Relaxed point defects in CaTi2Ta4N10 (Amm2)

Each is one defect in a periodic cell, named by the atoms that it adds and removes. Nearby atoms may have rearranged, and its site needn't be the most stable one. Unless it was free, the lattice is the bulk crystal's, which may come from another functional.

One interstitial He atom (Ca2HeN20Ta8Ti4), relaxed in r2SCAN with the lattice free:
35
Lattice="0 -1.9847 -5.0839 0 -3.9691 10.1677 -10.2017 5.9536 -15.2516" pbc="T T T"
N -8.864 1.98 -14.708
Ta -6.961 1.993 -13.846
Ti -10.184 1.98 -13.019
N -8.463 1.983 -11.926
Ta -8.153 3.973 -11.526
He -5.099 1.978 -10.094
Ca -10.192 1.98 -10.04
N -8.864 -0.005 -9.635
Ta -6.99 -0.017 -8.789
Ta -3.209 -0.017 -8.789
N -6.932 1.974 -8.197
N -5.099 -0.005 -7.756
N -10.195 1.98 -7.524
Ti -5.099 1.943 -7.109
N -8.485 -0.008 -6.846
Ta -8.156 1.971 -6.469
N -6.4 1.928 -5.53
N -3.799 1.928 -5.53
N -1.335 -1.989 -4.54
Ta -3.238 -1.976 -3.678
N -6.926 0.001 -3.097
N -3.273 0.001 -3.097
Ti -0.015 -1.989 -2.851
N -5.099 -1.99 -2.675
Ti -5.099 0.035 -2.017
N -1.736 -1.986 -1.758
Ta -2.045 0.004 -1.358
N -6.398 0.049 -0.433
N -3.8 0.049 -0.433
Ca -0.006 -1.989 0.127
N -1.335 -3.974 0.533
N -3.267 -1.995 1.971
N -0.004 -1.989 2.644
N -1.714 -3.977 3.322
Ta -2.043 -1.998 3.698
